Relaxed structures from a DFT study of Bi on Zn's site in Zn2SnO4 (P4122)

They can include metastable forms and reference structures, such as a clean host or a free molecule. Learned potentials proposed many of the starting structures, and made any amorphous part.

A periodic cell (BiO64Sn16Zn31, charge +3), relaxed in r2SCAN:
112
Lattice="6.133 6.133 -8.6148 6.133 -6.133 -8.6148 -6.133 6.133 -8.6148" pbc="T T T"
O 6.038 4.623 -23.665
Zn 4.63 6.109 -23.579
O 4.561 3.219 -21.631
O 4.562 6.088 -21.566
O 7.714 3.207 -21.458
Sn 3.073 4.705 -21.539
Zn 6.136 4.76 -21.535
Zn 4.567 7.689 -20.413
O 2.958 4.556 -19.462
O 6.199 4.576 -19.45
Sn 7.553 3.074 -19.393
O 2.914 1.569 -19.295
O 6.186 1.567 -19.316
O 9.064 1.583 -19.264
O 2.914 7.719 -19.292
Zn 4.615 4.615 -18.301
O 1.592 0.049 -17.253
Sn 3.191 1.433 -17.255
O 1.546 2.898 -17.315
O 7.699 2.951 -17.309
O 1.564 6.191 -17.294
O 1.577 9.06 -17.309
O 4.585 0.017 -17.181
O 10.673 0.052 -17.209
Zn 6.132 1.358 -17.231
Sn 9.072 1.433 -17.209
O 4.565 2.95 -17.154
O 4.565 6.195 -17.166
Sn 3.072 7.565 -17.224
Zn 7.647 4.614 -16.16
Zn 1.559 4.679 -16.084
Zn 1.568 10.584 -16.063
O 3.201 1.582 -15.199
O 9.351 1.57 -15.169
O 3.205 7.714 -15.155
Zn 4.775 -0.009 -15.06
O -0.07 1.565 -15.131
O 6.078 1.567 -15.147
Sn 4.711 3.074 -15.069
Zn 4.753 6.144 -15.078
Zn -1.383 6.162 -15.074
O -0.055 7.714 -15.136
Sn -1.432 9.207 -15.087
O 3.214 -1.574 -14.989
O 6.074 -1.57 -15.008
O 9.334 -1.56 -14.999
Sn -1.509 3.113 -15.006
O -0.088 4.542 -15.033
O 3.199 4.545 -14.994
O 6.064 4.577 -15.012
Zn 7.651 1.563 -13.955
Zn 1.56 7.692 -14.006
Zn 1.668 1.561 -13.924
O 4.564 -2.925 -13
O 4.565 -0.055 -12.973
O -1.596 3.196 -12.983
O 4.549 3.206 -13.005
O -1.573 6.069 -12.99
O 4.565 6.068 -12.97
O 7.727 -2.937 -12.864
Sn 3.071 -1.433 -12.921
Zn 6.131 -1.363 -12.931
O 1.566 -0.064 -12.878
O 7.703 -0.063 -12.857
Sn 3.059 4.699 -12.926
Zn 0 4.77 -12.916
Zn 6.127 4.759 -12.926
O 1.566 6.078 -12.876
O 1.566 3.208 -12.849
O 7.702 3.219 -12.831
Zn -1.519 7.696 -11.892
Zn 4.463 7.694 -11.925
Zn 4.571 1.559 -11.841
O 2.932 -1.587 -10.853
O 2.917 4.559 -10.858
Sn 7.638 -3.023 -10.84
O 6.218 -1.592 -10.814
Zn 1.377 0.011 -10.77
Zn 7.512 0.029 -10.773
Sn 1.424 3.061 -10.769
Sn 7.562 3.074 -10.761
O -3.204 4.573 -10.849
O 0.057 4.563 -10.84
O 6.226 4.623 -10.797
Zn 1.356 6.124 -10.789
O 6.199 -4.569 -10.719
O 0.057 1.564 -10.712
O 2.926 1.581 -10.692
O 6.186 1.58 -10.71
Zn 4.572 -1.455 -9.763
Zn 4.563 4.452 -9.784
Zn -1.538 4.525 -9.7
O 1.565 0.062 -8.681
O 1.577 2.921 -8.704
O 1.545 6.15 -8.667
Bi 6.135 -4.745 -8.62
O 4.566 0.057 -8.553
Zn -0.001 1.374 -8.616
Sn 3.059 1.432 -8.623
Zn 6.132 1.377 -8.616
O 4.587 -3.236 -8.531
O -1.579 2.921 -8.529
O 4.554 2.927 -8.539
Zn 1.535 4.525 -7.535
O 3.217 1.586 -6.555
O -0.059 1.564 -6.52
Sn -1.426 3.061 -6.465
O 3.171 -1.576 -6.385
Zn 1.564 1.555 -5.434
Sn 3.058 -1.429 -4.309
O 1.569 -0.046 -4.281
Zn 1.5 -0.024 -2.268

A periodic cell (BiO64Sn16Zn31, charge +1), relaxed in r2SCAN:
112
Lattice="6.133 6.133 -8.6148 6.133 -6.133 -8.6148 -6.133 6.133 -8.6148" pbc="T T T"
O 6.054 4.623 -23.68
Zn 4.618 6.13 -23.586
O 4.579 3.225 -21.641
O 4.554 6.073 -21.551
O 7.716 3.213 -21.47
Sn 3.069 4.696 -21.527
Zn 6.14 4.768 -21.546
O 2.953 4.564 -19.464
Sn 7.565 3.077 -19.405
O 6.197 4.576 -19.449
O 2.964 1.578 -19.323
O 6.194 1.578 -19.35
O 9.065 1.587 -19.28
O 2.918 7.721 -19.3
Zn 4.601 4.594 -18.304
O 7.627 0.052 -17.287
Sn 3.183 1.44 -17.264
O 1.668 2.941 -17.348
O 7.668 2.947 -17.322
O 1.567 6.189 -17.288
O 1.571 9.043 -17.307
O 4.637 0.052 -17.176
Zn 6.132 1.412 -17.231
Sn 9.083 1.439 -17.2
O 4.567 6.197 -17.173
Sn 3.067 7.566 -17.234
O 4.597 2.947 -17.139
Zn 7.661 4.595 -16.16
Zn 1.562 4.593 -16.148
Zn 1.603 10.619 -16.102
O 3.199 1.587 -15.183
O 3.21 7.715 -15.163
Zn 4.778 0.001 -15.069
O 6.07 1.578 -15.112
O 9.3 1.578 -15.14
Sn 4.698 3.077 -15.057
Zn 4.753 6.139 -15.077
Zn -1.372 6.152 -15.082
O -0.055 7.719 -15.134
Sn -1.432 9.218 -15.093
O 3.229 -1.57 -14.98
O 6.082 -1.566 -15.008
O 9.321 -1.576 -14.976
O -0.127 1.567 -14.954
Sn -1.492 3.09 -15.038
O -0.077 4.552 -15.041
O 3.197 4.556 -14.997
O 6.066 4.577 -15.014
Zn 1.563 7.695 -14.009
Zn 1.599 1.571 -13.946
Zn 7.653 1.568 -13.946
O 4.563 -2.915 -13.008
O 4.57 -0.05 -12.97
O -1.603 3.215 -12.991
O 4.547 3.212 -12.992
O -1.569 6.072 -12.999
O 4.556 6.07 -12.979
O 7.734 -2.918 -12.857
Sn 3.076 -1.431 -12.916
Zn 6.134 -1.369 -12.921
O 1.576 -0.062 -12.869
Sn 3.056 4.702 -12.932
Zn -0.003 4.764 -12.926
Zn 6.125 4.767 -12.917
O 1.561 6.082 -12.878
O 7.7 -0.061 -12.848
O 1.568 3.219 -12.839
O 7.685 3.225 -12.822
Zn -1.521 7.701 -11.901
Zn 4.533 7.703 -11.901
Zn -1.565 1.57 -11.826
Zn 4.569 1.562 -11.837
O 2.933 -1.577 -10.85
O -3.19 4.557 -10.872
O 2.902 4.562 -10.868
Sn 7.623 -3.043 -10.811
O 6.208 -1.582 -10.807
Zn 1.377 0.005 -10.77
Zn 7.502 0.019 -10.765
Sn 1.421 3.069 -10.768
Sn 7.563 3.086 -10.754
O 0.048 4.566 -10.839
O 6.209 4.623 -10.783
Zn 1.354 6.134 -10.779
O 0.055 1.566 -10.713
O 2.921 1.582 -10.684
O 6.187 1.585 -10.712
Zn 4.57 -1.54 -9.701
Zn 4.528 4.485 -9.746
Zn -1.55 4.569 -9.693
O 1.563 0.065 -8.674
O 1.579 2.931 -8.701
O -4.326 6.054 -8.71
Bi 6.13 -4.904 -8.616
O 4.564 0.056 -8.56
Zn -0.002 1.382 -8.616
Sn 3.064 1.433 -8.613
Zn 6.132 1.368 -8.615
O 4.463 -3.191 -8.501
O -1.581 2.931 -8.531
O 4.561 2.91 -8.54
O 4.323 6.053 -8.524
Zn 1.548 4.569 -7.54
O -0.057 1.567 -6.519
O 3.212 1.588 -6.547
Sn -1.424 3.069 -6.464
O 3.177 -1.57 -6.385
Zn 1.563 1.571 -5.405
Sn 3.062 -1.437 -4.321
O 1.577 -0.06 -4.297
Zn 1.512 -0.004 -2.262
O 0.125 1.567 -2.278

A periodic cell (BiO64Sn16Zn31, charge +2, atomic moments summing to 0.9 μB), relaxed in r2SCAN:
112
Lattice="6.133 6.133 -8.6148 6.133 -6.133 -8.6148 -6.133 6.133 -8.6148" pbc="T T T"
O 6.045 4.625 -23.674
Zn 4.621 6.119 -23.579
O 4.566 3.221 -21.636
O 4.555 6.077 -21.558
O 7.711 3.21 -21.465
Sn 3.066 4.696 -21.532
Zn 6.136 4.762 -21.54
Zn 4.563 7.697 -20.43
O 2.953 4.56 -19.464
O 6.194 4.576 -19.45
Sn 7.557 3.075 -19.402
O 2.933 1.57 -19.307
O 6.186 1.57 -19.333
O 9.062 1.583 -19.274
O 2.913 7.719 -19.298
Zn 4.604 4.607 -18.303
Sn 3.18 1.449 -17.255
O 1.6 2.918 -17.336
O 7.676 2.948 -17.319
O 1.564 6.19 -17.293
O 1.57 9.051 -17.31
O 4.602 0.037 -17.18
O 10.558 -0.02 -17.18
Zn 6.129 1.382 -17.231
Sn 9.076 1.447 -17.207
O 4.582 2.949 -17.15
O 4.563 6.199 -17.171
Sn 3.066 7.567 -17.23
Zn 7.647 4.605 -16.165
Zn 1.559 4.628 -16.127
Zn 1.583 10.599 -16.083
O 3.193 1.581 -15.19
O 9.325 1.57 -15.157
O 3.203 7.714 -15.161
Zn 4.77 -0.003 -15.064
O 6.074 1.57 -15.13
Sn 4.697 3.071 -15.067
Zn 4.748 6.142 -15.08
Zn -1.379 6.156 -15.078
O -0.059 7.717 -15.136
Sn -1.435 9.215 -15.088
O 3.218 -1.573 -14.985
O 6.074 -1.567 -15.009
O 9.323 -1.566 -14.991
O -0.101 1.566 -15.043
Sn -1.505 3.106 -15.027
O -0.083 4.547 -15.041
O 3.195 4.549 -14.999
O 6.059 4.575 -15.015
Zn 7.653 1.564 -13.952
Zn 1.558 7.694 -14.009
Zn 1.625 1.563 -13.936
O 4.562 -2.921 -13.007
O 4.565 -0.055 -12.971
O -1.601 3.204 -12.992
O 4.546 3.208 -13.002
O -1.573 6.07 -12.995
O 4.557 6.066 -12.977
O 7.725 -2.93 -12.858
Sn 3.071 -1.436 -12.918
Zn 6.131 -1.368 -12.924
O 1.568 -0.066 -12.874
O 7.7 -0.064 -12.854
Sn 3.053 4.697 -12.933
Zn -0.004 4.766 -12.923
Zn 6.123 4.761 -12.923
O 1.561 6.079 -12.88
O 1.562 3.212 -12.845
O 7.693 3.221 -12.827
Zn -1.526 7.698 -11.896
Zn 4.495 7.696 -11.916
Zn 4.567 1.559 -11.84
O 2.93 -1.582 -10.851
O -3.202 4.566 -10.865
O 2.909 4.559 -10.864
O 6.222 -4.568 -10.81
Sn 7.626 -3.029 -10.824
O 6.205 -1.588 -10.808
Zn 1.373 0.007 -10.771
Zn 7.501 0.021 -10.77
Sn 1.42 3.064 -10.77
Sn 7.558 3.077 -10.758
O 0.049 4.565 -10.84
O 6.215 4.622 -10.791
Zn 1.355 6.128 -10.788
O 0.052 1.565 -10.715
O 2.92 1.581 -10.691
O 6.182 1.582 -10.712
Zn 4.544 4.463 -9.766
Zn 4.565 -1.507 -9.721
Zn -1.55 4.55 -9.698
O 1.558 0.066 -8.68
O 1.576 2.928 -8.705
O -4.435 6.114 -8.673
O 1.522 6.171 -8.672
Bi 6.13 -4.824 -8.619
O 4.561 0.057 -8.556
Zn -0.005 1.383 -8.617
Sn 3.057 1.432 -8.622
Zn 6.13 1.371 -8.616
O 4.523 -3.217 -8.516
O -1.585 2.929 -8.533
O 4.554 2.916 -8.537
Zn 1.537 4.55 -7.541
O 3.211 1.588 -6.553
O -0.061 1.566 -6.52
Sn -1.43 3.064 -6.467
O 3.167 -1.573 -6.392
Zn 1.56 1.564 -5.42
Sn 3.06 -1.435 -4.324
O 1.57 -0.056 -4.295
Zn 1.502 -0.013 -2.274

A periodic cell (BiO64Sn16Zn31, charge +3), relaxed in r2SCAN:
112
Lattice="6.133 6.133 -8.6148 6.133 -6.133 -8.6148 -6.133 6.133 -8.6148" pbc="T T T"
Zn 4.646 6.067 -23.719
O 6.077 4.58 -23.622
O 4.558 3.207 -21.626
O 4.586 6.072 -21.604
Zn 6.063 4.632 -21.504
O 7.704 3.201 -21.435
Zn 4.548 7.687 -20.45
O 2.927 4.562 -19.465
O 2.934 1.581 -19.355
Sn 7.56 3.058 -19.355
O 6.189 4.562 -19.429
O 6.184 1.567 -19.318
O 9.065 1.583 -19.304
O 2.93 7.716 -19.3
Zn 4.558 4.588 -18.303
O 7.703 0.048 -17.283
O 1.578 0.075 -17.252
Sn 3.095 1.423 -17.332
O 1.596 2.9 -17.312
O 7.715 2.929 -17.295
O 1.567 6.202 -17.295
O 1.58 9.056 -17.32
O 4.572 0.052 -17.164
O 10.703 0.059 -17.178
Zn 6.144 1.367 -17.224
Sn 9.192 1.425 -17.241
O 4.57 6.195 -17.172
Zn 0.006 7.514 -17.234
Sn 3.065 7.569 -17.233
O 4.544 2.924 -17.132
Zn 1.551 4.602 -16.2
Zn 1.558 10.669 -16.166
O -0.103 1.523 -15.184
O 3.255 1.499 -15.181
O 9.35 1.572 -15.167
O 3.215 7.706 -15.158
Zn 4.802 -0.028 -15.079
O 6.062 1.576 -15.126
Sn 4.757 3.119 -15.087
Zn -1.36 6.144 -15.083
Zn 4.766 6.17 -15.08
O -0.045 7.701 -15.131
Sn -1.425 9.193 -15.084
O 3.194 -1.587 -14.963
O 6.071 -1.561 -15.006
O 9.342 -1.584 -14.989
O -0.05 4.516 -15.021
O 3.167 4.494 -14.973
O 6.087 4.614 -15.006
Bi 1.559 1.552 -13.984
Zn 7.686 1.569 -13.988
Zn 1.564 7.696 -14.014
O 4.595 -2.957 -13.008
O 4.498 -0.049 -12.976
O -1.574 3.198 -13.034
O 4.471 3.173 -13.028
O -1.545 6.064 -12.983
O 4.614 6.098 -12.984
Sn 3.121 -1.532 -12.898
Zn 6.139 -1.359 -12.918
Sn 9.19 -1.422 -12.917
O 7.698 -0.047 -12.873
Sn -3.068 4.711 -12.911
Zn -0.021 4.799 -12.905
Sn 3.121 4.774 -12.913
Zn 6.168 4.773 -12.918
O 1.572 6.076 -12.87
O 7.716 -2.911 -12.845
O 1.504 -0.144 -12.824
O 7.707 3.221 -12.844
O 1.479 3.297 -12.817
Zn -1.539 7.694 -11.874
Zn 4.592 1.561 -11.811
O 2.924 4.555 -10.865
Sn 7.565 -3.051 -10.787
O 2.913 -1.569 -10.847
O 6.185 -1.563 -10.832
Zn 7.517 0.011 -10.772
O 0.089 1.581 -10.758
Sn 7.567 3.063 -10.771
O -3.206 4.562 -10.847
O 0.06 4.589 -10.814
O 6.191 4.567 -10.834
Zn 1.38 6.158 -10.765
O 6.213 -4.571 -10.722
Zn 1.365 -0.027 -10.671
O 2.894 1.601 -10.696
O 6.194 1.568 -10.712
Sn 1.425 3.11 -10.654
Zn 4.585 -1.557 -9.693
Zn -1.574 4.561 -9.691
Zn 4.59 4.563 -9.694
Zn 6.115 -4.768 -8.709
O 1.566 0.077 -8.658
O 4.575 0.052 -8.562
Zn -0.007 1.379 -8.603
Sn 3.084 1.427 -8.603
O 1.583 2.921 -8.639
O 4.567 -3.219 -8.533
O -1.565 2.923 -8.538
O 4.559 2.925 -8.537
Zn 1.557 -1.538 -7.54
Zn 1.561 4.583 -7.51
Sn 4.612 -3.011 -6.486
O -0.042 1.579 -6.522
O 3.232 1.57 -6.539
Sn -1.42 3.06 -6.473
O 3.185 -1.534 -6.375
Zn 1.57 1.572 -5.387
O 1.588 -0.041 -4.249
Zn -1.54 1.565 -3.218
Zn 1.389 -0.014 -2.17

A periodic cell (BiO64Sn16Zn31, charge +1), relaxed in r2SCAN:
112
Lattice="6.133 6.133 -8.6148 6.133 -6.133 -8.6148 -6.133 6.133 -8.6148" pbc="T T T"
Zn 4.647 6.093 -23.724
O 6.07 4.585 -23.634
O 4.556 3.211 -21.63
O 4.573 6.08 -21.596
Zn 6.089 4.67 -21.51
O 7.718 3.173 -21.44
O 2.926 4.568 -19.468
O 2.934 1.585 -19.354
Sn 7.557 3.064 -19.373
O 6.184 4.562 -19.423
O 6.186 1.57 -19.333
O 9.057 1.578 -19.311
O 2.929 7.723 -19.3
Zn 4.568 4.591 -18.308
O 1.593 0.087 -17.258
O 7.699 0.054 -17.291
Sn 3.128 1.438 -17.321
O 1.607 2.916 -17.312
O 7.701 2.933 -17.314
O 1.571 6.204 -17.288
O 1.582 9.068 -17.318
O 4.598 0.051 -17.213
O 10.681 0.057 -17.203
Zn 6.151 1.375 -17.23
Sn 9.186 1.434 -17.25
O 4.586 2.949 -17.172
O 4.567 6.201 -17.173
Zn 0.005 7.517 -17.233
Sn 3.068 7.578 -17.231
Zn 1.557 4.593 -16.173
Zn 1.56 10.701 -16.157
O 3.374 1.528 -15.264
O -0.23 1.539 -15.244
O 9.292 1.589 -15.182
O 3.219 7.71 -15.161
Zn 4.809 -0.005 -15.096
O 6.104 1.585 -15.136
Sn 4.754 3.101 -15.103
Zn -1.357 6.143 -15.083
Zn 4.764 6.162 -15.078
O -0.049 7.705 -15.136
Sn -1.426 9.202 -15.085
O 3.199 -1.583 -14.971
O 6.078 -1.557 -15.016
O 9.336 -1.575 -14.991
O -0.065 4.526 -15.033
O 3.184 4.513 -14.979
O 6.086 4.611 -15.02
Bi 1.555 1.563 -14.003
Zn 7.69 1.575 -13.988
Zn 1.567 7.696 -14.012
O 4.591 -2.948 -13.008
O 4.526 -0.058 -12.972
O -1.59 3.204 -13.039
O 4.518 3.191 -13.027
O -1.562 6.079 -12.992
O 4.597 6.094 -12.984
Sn 3.101 -1.515 -12.893
Zn 6.136 -1.359 -12.921
Sn 9.197 -1.424 -12.92
O 7.698 -0.047 -12.868
Sn 3.098 4.749 -12.903
Zn -0.01 4.802 -12.913
Zn 6.148 4.766 -12.921
O 1.581 6.1 -12.874
O 7.715 -2.912 -12.839
O 1.541 -0.204 -12.766
O 7.704 3.226 -12.839
O 1.532 3.359 -12.739
Zn -1.536 7.697 -11.872
Zn -1.569 1.57 -11.84
Zn 4.585 1.563 -11.83
O -3.207 4.569 -10.855
Sn 7.568 -3.052 -10.772
O 2.932 -1.595 -10.834
O 6.194 -1.554 -10.826
Zn 7.515 0.014 -10.77
Sn 7.568 3.077 -10.771
O 0.051 4.601 -10.803
O 2.946 4.587 -10.836
O 6.197 4.579 -10.828
Zn 1.371 6.156 -10.779
O 6.204 -4.561 -10.722
Zn 1.366 -0.014 -10.71
O 0.079 1.596 -10.738
O 2.913 1.607 -10.688
O 6.196 1.575 -10.714
Sn 1.435 3.126 -10.686
Zn 4.577 -1.548 -9.696
Zn -1.565 4.568 -9.7
Zn 4.585 4.57 -9.696
Zn 6.11 -4.769 -8.684
O 1.569 0.079 -8.669
O 1.583 2.933 -8.657
O 4.522 -3.191 -8.562
O 4.572 0.064 -8.562
Zn -0.006 1.383 -8.615
Sn 3.079 1.442 -8.612
O -1.571 2.931 -8.535
O 4.563 2.932 -8.534
Zn 1.55 -1.544 -7.559
Zn 1.561 4.593 -7.528
Sn 4.604 -3.027 -6.505
O -0.048 1.582 -6.522
O 3.218 1.585 -6.546
Sn -1.425 3.074 -6.47
O 3.176 -1.532 -6.386
Zn 1.567 1.574 -5.388
Sn 3.064 -1.421 -4.307
O 1.573 -0.043 -4.255
Zn -1.554 1.561 -3.218
Zn 1.385 0.003 -2.163

A periodic cell (BiO64Sn16Zn31, charge +2, atomic moments summing to 0.9 μB), relaxed in r2SCAN:
112
Lattice="6.133 6.133 -8.6148 6.133 -6.133 -8.6148 -6.133 6.133 -8.6148" pbc="T T T"
Zn 4.653 6.08 -23.717
O 6.074 4.58 -23.627
O 4.558 3.204 -21.627
O 4.582 6.073 -21.599
Zn 6.076 4.643 -21.507
O 7.709 3.184 -21.436
Zn 4.556 7.691 -20.451
O 2.928 4.562 -19.466
O 2.933 1.579 -19.351
Sn 7.562 3.057 -19.363
O 6.188 4.558 -19.426
O 6.186 1.566 -19.322
O 9.062 1.575 -19.302
O 2.928 7.713 -19.3
Zn 4.562 4.585 -18.306
O 1.585 0.078 -17.251
O 7.7 0.051 -17.281
Sn 3.11 1.431 -17.326
O 1.599 2.907 -17.309
O 7.708 2.927 -17.302
O 1.571 6.199 -17.29
O 1.579 9.057 -17.318
O 4.581 0.049 -17.183
O 10.696 0.057 -17.184
Zn 6.144 1.369 -17.224
Sn 9.191 1.429 -17.24
O 4.567 6.192 -17.172
Zn 0.004 7.508 -17.232
Sn 3.069 7.573 -17.232
O 4.563 2.935 -17.147
Zn 1.554 4.595 -16.182
Zn 1.558 10.681 -16.16
O -0.154 1.532 -15.207
O 3.302 1.516 -15.219
O 9.326 1.577 -15.169
O 3.215 7.703 -15.159
Zn 4.8 -0.021 -15.086
O 6.077 1.576 -15.127
Sn 4.751 3.107 -15.092
Zn -1.361 6.141 -15.082
Zn 4.764 6.161 -15.081
O -0.049 7.699 -15.133
Sn -1.429 9.194 -15.084
O 3.196 -1.586 -14.963
O 6.073 -1.562 -15.01
O 9.339 -1.578 -14.99
O -0.057 4.52 -15.025
O 3.176 4.504 -14.974
O 6.086 4.607 -15.011
Bi 1.557 1.564 -13.975
Zn 7.688 1.569 -13.988
Zn 1.565 7.693 -14.014
O 4.593 -2.957 -13.008
O 4.508 -0.056 -12.972
O -1.578 3.197 -13.034
O 4.489 3.176 -13.026
O -1.556 6.071 -12.986
O 4.604 6.094 -12.982
Sn 3.113 -1.535 -12.888
Zn 6.137 -1.361 -12.921
Sn 9.195 -1.43 -12.919
O 7.698 -0.05 -12.872
Sn -3.068 4.706 -12.916
Zn -0.016 4.804 -12.906
Sn 3.108 4.758 -12.904
Zn 6.158 4.77 -12.919
O 1.578 6.088 -12.868
O 7.713 -2.914 -12.842
O 1.523 -0.183 -12.793
O 7.703 3.219 -12.839
O 1.504 3.331 -12.778
Zn -1.539 7.692 -11.867
Zn 4.587 1.559 -11.818
O -3.207 4.563 -10.851
Sn 7.568 -3.056 -10.78
O 2.924 -1.585 -10.837
O 6.189 -1.561 -10.829
Zn 7.514 0.007 -10.769
O 0.086 1.581 -10.751
Sn 7.569 3.066 -10.769
O 0.053 4.592 -10.805
O 2.934 4.57 -10.847
O 6.192 4.569 -10.83
Zn 1.374 6.151 -10.767
O 6.207 -4.57 -10.723
Zn 1.366 -0.027 -10.686
O 2.901 1.599 -10.692
O 6.194 1.568 -10.712
Sn 1.429 3.116 -10.671
Zn 4.583 -1.556 -9.692
Zn -1.573 4.563 -9.692
Zn 4.587 4.566 -9.693
Zn 6.114 -4.768 -8.697
O 1.568 0.071 -8.66
O 4.57 0.053 -8.562
Zn -0.006 1.375 -8.608
Sn 3.08 1.434 -8.606
O 1.581 2.925 -8.649
O 4.553 -3.211 -8.543
O -1.566 2.924 -8.535
O 4.56 2.928 -8.536
Zn 1.554 -1.546 -7.544
Zn 1.561 4.584 -7.516
Sn 4.609 -3.02 -6.492
O -0.045 1.574 -6.521
O 3.223 1.575 -6.542
Sn -1.423 3.06 -6.471
O 3.181 -1.538 -6.379
Zn 1.57 1.569 -5.388
O 1.58 -0.045 -4.251
Zn -1.548 1.56 -3.217
Zn 1.384 -0.008 -2.163
